Relaxed structures: SiSSe

In SiSSe, a fraction x of the Si atoms was replaced by Ge. Every composition used one cell of 12 atoms with 4 of these sites, and the atoms and the lattice relaxed.

SiSSe (P21/c), relaxed in r2SCAN+D3(BJ) (our DFT code):
{"group": "P2_1/c", "cell": {"a": 6.661, "b": 7.676, "c": 6.171, "beta": 108.23}, "sites": [["S", "4e", 0.2094, 0.615, 0.5143], ["Se", "4e", 0.2687, 0.1294, 0.5118], ["Si", "4e", 0.1269, 0.1315, 0.1239]]}

SiSSe (P21/c), relaxed in LDA (VASP):
{"group": "P2_1/c", "cell": {"a": 6.589, "b": 7.434, "c": 6.101, "beta": 109.76}, "sites": [["S", "4e", 0.2104, 0.6218, 0.5157], ["Se", "4e", 0.2804, 0.1204, 0.532], ["Si", "4e", 0.1335, 0.1311, 0.1355]]}

SiSSe (P21/c), relaxed in BEEF-vdW (VASP):
{"group": "P2_1/c", "cell": {"a": 6.943, "b": 8.027, "c": 6.29, "beta": 105.94}, "sites": [["S", "4e", 0.2026, 0.6076, 0.5108], ["Se", "4e", 0.2529, 0.1377, 0.4898], ["Si", "4e", 0.1172, 0.1318, 0.1102]]}

SiSSe (P21/c), relaxed in HSE06+D3(BJ) (our DFT code):
{"group": "P2_1/c", "cell": {"a": 6.522, "b": 7.514, "c": 6.105, "beta": 108.4}, "sites": [["S", "4e", 0.2127, 0.6169, 0.5122], ["Se", "4e", 0.2735, 0.1234, 0.5203], ["Si", "4e", 0.1299, 0.1318, 0.1296]]}

Si3GeS4Se4 (P1), relaxed in r2SCAN+D3(BJ) (our DFT code):
12
Lattice="6.6517 0.0327 -0.3471 0.0381 7.7292 0.0198 -1.6124 0.0073 5.9965" pbc="T T T"
Se 1.808 2.949 -0.033
S 1.397 6.784 0.013
Ge 0.66 1.046 0.733
Si 5.226 4.915 1.948
S 4.504 3.024 2.647
Se 4.113 6.748 2.689
S 0.595 4.751 2.989
Se 0.971 1.016 3.069
Si -0.139 2.88 3.713
Si 4.421 6.729 4.957
S 3.614 0.881 5.606
Se 3.293 4.892 5.684

Si3GeS4Se4 (P1), relaxed in rVV10 (our DFT code):
12
Lattice="6.6765 0.0394 -0.405 0.0463 7.7213 0.0272 -1.6665 0.0114 6.0741" pbc="T T T"
Se 1.857 2.996 0.004
S 1.412 6.745 0
Ge 0.682 1.044 0.777
Si 5.211 4.916 1.896
S 4.498 3.012 2.649
Se 4.08 6.788 2.638
S 0.585 4.763 3.006
Se 0.982 0.978 3.167
Si -0.144 2.885 3.791
Si 4.382 6.736 4.947
S 3.568 0.909 5.631
Se 3.224 4.863 5.671

Si3GeS4Se4 (P1), relaxed in HSE06+D3(BJ) (our DFT code):
12
Lattice="6.5093 0.0333 -0.3628 0.0388 7.5619 0.0218 -1.5952 0.0086 5.9353" pbc="T T T"
Se 1.787 2.931 0.01
S 1.395 6.623 -0.002
Ge 0.655 1.026 0.757
Si 5.099 4.813 1.88
S 4.373 2.947 2.619
Se 4.003 6.652 2.602
S 0.602 4.66 2.942
Se 0.955 0.945 3.081
Si -0.136 2.815 3.707
Si 4.304 6.585 4.859
S 3.494 0.881 5.545
Se 3.188 4.745 5.566

Si3GeS4Se4 (P1), relaxed in LDA (SIESTA):
12
Lattice="6.6506 0.0721 -0.482 0.0867 7.4121 0.052 -1.737 0.0226 5.9329" pbc="T T T"
S 1.425 6.417 0.037
Se 1.876 2.925 0.093
Ge 0.673 0.995 0.814
Si 5.188 4.759 1.733
Se 4.067 6.632 2.429
S 4.468 2.89 2.516
S 0.563 4.608 2.945
Se 0.933 0.854 3.183
Si -0.174 2.765 3.763
Si 4.331 6.526 4.719
S 3.505 0.995 5.397
Se 3.146 4.673 5.389

SiGeS2Se2 (P21), relaxed in rVV10 (our DFT code):
{"group": "P2_1", "cell": {"a": 6.351, "b": 7.741, "c": 6.7, "beta": 108.94}, "sites": [["Ge", "2a", 0.1091, 0.365, 0.8631], ["S", "2a", 0.2402, 0.6253, 0.7948], ["S", "2a", 0.2638, 0.3898, 0.2215], ["Se", "2a", 0.2309, 0.1127, 0.7209], ["Se", "2a", 0.2914, 0.8768, 0.2824], ["Si", "2a", 0.3841, 0.6304, 0.1353]]}

SiGeS2Se2 (P21), relaxed in LDA (VASP):
{"group": "P2_1", "cell": {"a": 6.192, "b": 7.448, "c": 6.616, "beta": 110.17}, "sites": [["Ge", "2a", 0.1013, 0.3652, 0.8598], ["S", "2a", 0.2372, 0.6306, 0.7948], ["S", "2a", 0.267, 0.3835, 0.2203], ["Se", "2a", 0.2171, 0.1075, 0.7158], ["Se", "2a", 0.3044, 0.8827, 0.288], ["Si", "2a", 0.3917, 0.6305, 0.1382]]}

SiGeS2Se2 (P21), relaxed in BEEF-vdW (VASP):
{"group": "P2_1", "cell": {"a": 6.398, "b": 8.199, "c": 6.957, "beta": 105.42}, "sites": [["Ge", "2a", 0.1337, 0.3645, 0.8796], ["S", "2a", 0.2425, 0.6138, 0.8021], ["S", "2a", 0.2598, 0.4007, 0.2136], ["Se", "2a", 0.2535, 0.8602, 0.2577], ["Se", "2a", 0.2673, 0.13, 0.744], ["Si", "2a", 0.3609, 0.6308, 0.1203]]}

SiGeS2Se2 (P21), relaxed in HSE06+D3(BJ) (our DFT code):
{"group": "P2_1", "cell": {"a": 6.193, "b": 7.579, "c": 6.543, "beta": 108.44}, "sites": [["Ge", "2a", 0.1108, 0.3646, 0.8657], ["S", "2a", 0.2403, 0.6234, 0.7916], ["S", "2a", 0.2629, 0.3893, 0.2222], ["Se", "2a", 0.2314, 0.1137, 0.7239], ["Se", "2a", 0.2872, 0.8777, 0.2788], ["Si", "2a", 0.3836, 0.6313, 0.1333]]}

SiGe3S4Se4 (P1), relaxed in r2SCAN+D3(BJ) (our DFT code):
12
Lattice="6.6849 0.0365 -0.3752 0.0428 7.7749 0.025 -1.6404 0.0105 6.0799" pbc="T T T"
S 1.469 6.864 0.018
Se 1.828 2.974 0.073
Ge 0.679 1.045 0.771
Si 5.23 4.945 1.929
Se 4.12 6.808 2.603
S 4.461 3.089 2.664
S 0.563 4.831 3.016
Se 0.983 0.935 3.108
Ge -0.136 2.867 3.826
Ge 4.418 6.755 4.948
S 3.643 0.959 5.672
Se 3.266 4.859 5.75

SiGe3S4Se4 (P1), relaxed in rVV10 (our DFT code):
12
Lattice="6.6998 0.048 -0.4492 0.0571 7.729 0.0394 -1.7062 0.0187 6.1741" pbc="T T T"
S 1.506 6.799 0.01
Se 1.872 3.028 0.139
Ge 0.698 1.04 0.83
Si 5.206 4.925 1.863
Se 4.088 6.839 2.521
S 4.426 3.076 2.67
S 0.555 4.822 3.029
Se 0.972 0.849 3.22
Ge -0.142 2.851 3.937
Ge 4.364 6.74 4.925
S 3.577 1.012 5.702
Se 3.181 4.793 5.74

SiGe3S4Se4 (P1), relaxed in HSE06+D3(BJ) (our DFT code):
12
Lattice="6.5533 0.0414 -0.4052 0.0489 7.5834 0.0299 -1.6386 0.0129 6.0238" pbc="T T T"
S 1.469 6.677 0.005
Se 1.81 2.952 0.117
Ge 0.673 1.021 0.799
Si 5.111 4.833 1.849
Se 4.018 6.702 2.506
S 4.336 3.007 2.629
S 0.567 4.725 2.969
Se 0.958 0.855 3.123
Ge -0.139 2.794 3.826
Ge 4.3 6.597 4.841
S 3.519 0.964 5.603
Se 3.159 4.701 5.625

SiGe3S4Se4 (P1), relaxed in LDA (SIESTA):
12
Lattice="6.6465 0.0943 -0.5379 0.1143 7.4058 0.0808 -1.7825 0.0395 6.0188" pbc="T T T"
S 1.528 6.453 0.089
Se 1.873 2.97 0.244
Ge 0.68 0.995 0.879
Si 5.175 4.778 1.684
Se 4.088 6.706 2.295
S 4.377 2.967 2.514
S 0.55 4.642 2.97
Se 0.894 0.711 3.246
Ge -0.182 2.73 3.916
Ge 4.31 6.546 4.68
S 3.486 1.117 5.423
Se 3.09 4.622 5.431

GeSSe (P21/c), relaxed in r2SCAN+D3(BJ) (our DFT code) (doubtful):
{"group": "P2_1/c", "cell": {"a": 6.705, "b": 7.786, "c": 6.344, "beta": 108.5}, "sites": [["Ge", "4e", 0.1349, 0.1341, 0.1389], ["S", "4e", 0.2148, 0.6164, 0.5131], ["Se", "4e", 0.2775, 0.1182, 0.5296]]}

GeSSe (P21/c), relaxed in rVV10 (our DFT code):
{"group": "P2_1/c", "cell": {"a": 6.718, "b": 7.722, "c": 6.459, "beta": 109.45}, "sites": [["Ge", "4e", 0.1412, 0.134, 0.1486], ["S", "4e", 0.218, 0.6192, 0.5107], ["Se", "4e", 0.285, 0.1076, 0.5432]]}

GeSSe (P21/c), relaxed in LDA (VASP):
{"group": "P2_1/c", "cell": {"a": 6.584, "b": 7.43, "c": 6.285, "beta": 110.57}, "sites": [["Ge", "4e", 0.144, 0.1342, 0.1572], ["S", "4e", 0.2192, 0.6242, 0.5155], ["Se", "4e", 0.2896, 0.1012, 0.5571]]}

GeSSe (P21/c), relaxed in BEEF-vdW (VASP):
{"group": "P2_1/c", "cell": {"a": 6.964, "b": 8.343, "c": 6.507, "beta": 105.07}, "sites": [["Ge", "4e", 0.123, 0.1344, 0.1178], ["S", "4e", 0.2102, 0.6058, 0.507], ["Se", "4e", 0.2599, 0.1313, 0.4976]]}

GeSSe (P21/c), relaxed in HSE06+D3(BJ) (our DFT code):
{"group": "P2_1/c", "cell": {"a": 6.575, "b": 7.592, "c": 6.292, "beta": 108.95}, "sites": [["Ge", "4e", 0.1382, 0.1345, 0.1453], ["S", "4e", 0.2182, 0.6183, 0.5111], ["Se", "4e", 0.2816, 0.111, 0.5382]]}
